Relaxed surfaces of PtRh3Al4 (P4/mmm)

Miller indices refer to the conventional cell with roughly a = 4.2 Å, c = 6.0 Å. A slab's termination, or an adsorbate's site, needn't be the most stable one. Unless it was free, the lattice is the bulk crystal's, which may come from another functional.

A (113) slab (48 Al, 12 Pt and 36 Rh atoms), relaxed in r2SCAN:
96
Lattice="5.8204 0 0 0 21.633 0 0 0 24.648" pbc="T T F"
Rh 0 19.791 7.5
Pt 2.91 19.773 7.467
Al 1.443 0.172 7.714
Al 4.378 0.172 7.714
Al 1.459 11.197 7.721
Al 4.361 11.197 7.721
Rh 0 13.108 8.184
Rh 2.91 13.111 8.168
Rh 0 2.169 8.304
Rh 2.91 2.153 8.321
Al 1.456 15.178 8.305
Al 4.364 15.178 8.305
Al 1.466 4.224 8.43
Al 4.355 4.224 8.43
Pt 0 17.148 8.948
Pt 2.91 6.239 9.041
Rh 2.91 17.155 9.005
Rh 0 6.228 9.099
Al 1.449 8.303 9.242
Al 4.371 8.303 9.242
Al 1.453 19.251 9.409
Al 4.368 19.251 9.409
Rh 0 10.373 9.597
Rh 2.91 10.408 9.649
Rh 0 21.34 9.931
Rh 2.91 21.331 9.941
Al 1.455 12.586 10.116
Al 4.365 12.586 10.116
Al 1.46 1.766 10.257
Al 4.361 1.766 10.257
Rh 0 14.697 10.621
Pt 2.91 14.708 10.589
Pt 0 3.829 10.773
Rh 2.91 3.834 10.8
Al 1.446 16.833 11.016
Al 4.374 16.833 11.016
Al 1.463 5.959 11.098
Al 4.358 5.959 11.098
Rh 0 8.046 11.463
Rh 2.91 8.058 11.475
Rh 0 18.896 11.563
Rh 2.91 18.886 11.551
Al 1.447 10.112 11.746
Al 4.373 10.112 11.746
Al 1.46 20.94 11.946
Al 4.361 20.94 11.946
Pt 0 12.221 12.206
Rh 2.91 12.239 12.211
Rh 0 1.419 12.437
Pt 2.91 1.437 12.442
Al 1.45 14.351 12.702
Al 4.37 14.351 12.702
Al 1.463 3.545 12.901
Al 4.357 3.545 12.901
Rh 0 16.404 13.097
Rh 2.91 16.394 13.085
Rh 0 5.6 13.173
Rh 2.91 5.611 13.185
Al 1.448 7.698 13.55
Al 4.373 7.698 13.55
Al 1.464 18.457 13.632
Al 4.357 18.457 13.632
Rh 0 9.823 13.848
Pt 2.91 9.829 13.875
Rh 2.91 20.593 14.027
Pt 0 20.583 14.059
Al 1.45 11.891 14.391
Al 4.37 11.891 14.391
Al 1.455 1.071 14.532
Al 4.365 1.071 14.532
Rh 0 13.959 14.707
Rh 2.91 13.95 14.717
Rh 0 3.249 14.999
Rh 2.91 3.284 15.051
Al 1.458 16.039 15.239
Al 4.363 16.039 15.239
Al 1.461 5.354 15.406
Al 4.359 5.354 15.406
Rh 2.91 7.429 15.549
Pt 0 7.418 15.607
Rh 0 18.135 15.642
Pt 2.91 18.142 15.7
Al 1.445 9.433 16.218
Al 4.376 9.433 16.218
Rh 0 11.505 16.327
Rh 2.91 11.489 16.344
Al 1.454 20.112 16.343
Al 4.366 20.112 16.343
Rh 0 0.547 16.48
Rh 2.91 0.55 16.464
Al 1.451 2.46 16.927
Al 4.369 2.46 16.927
Al 1.468 13.485 16.934
Al 4.353 13.485 16.934
Rh 2.91 15.5 17.148
Pt 0 15.517 17.181
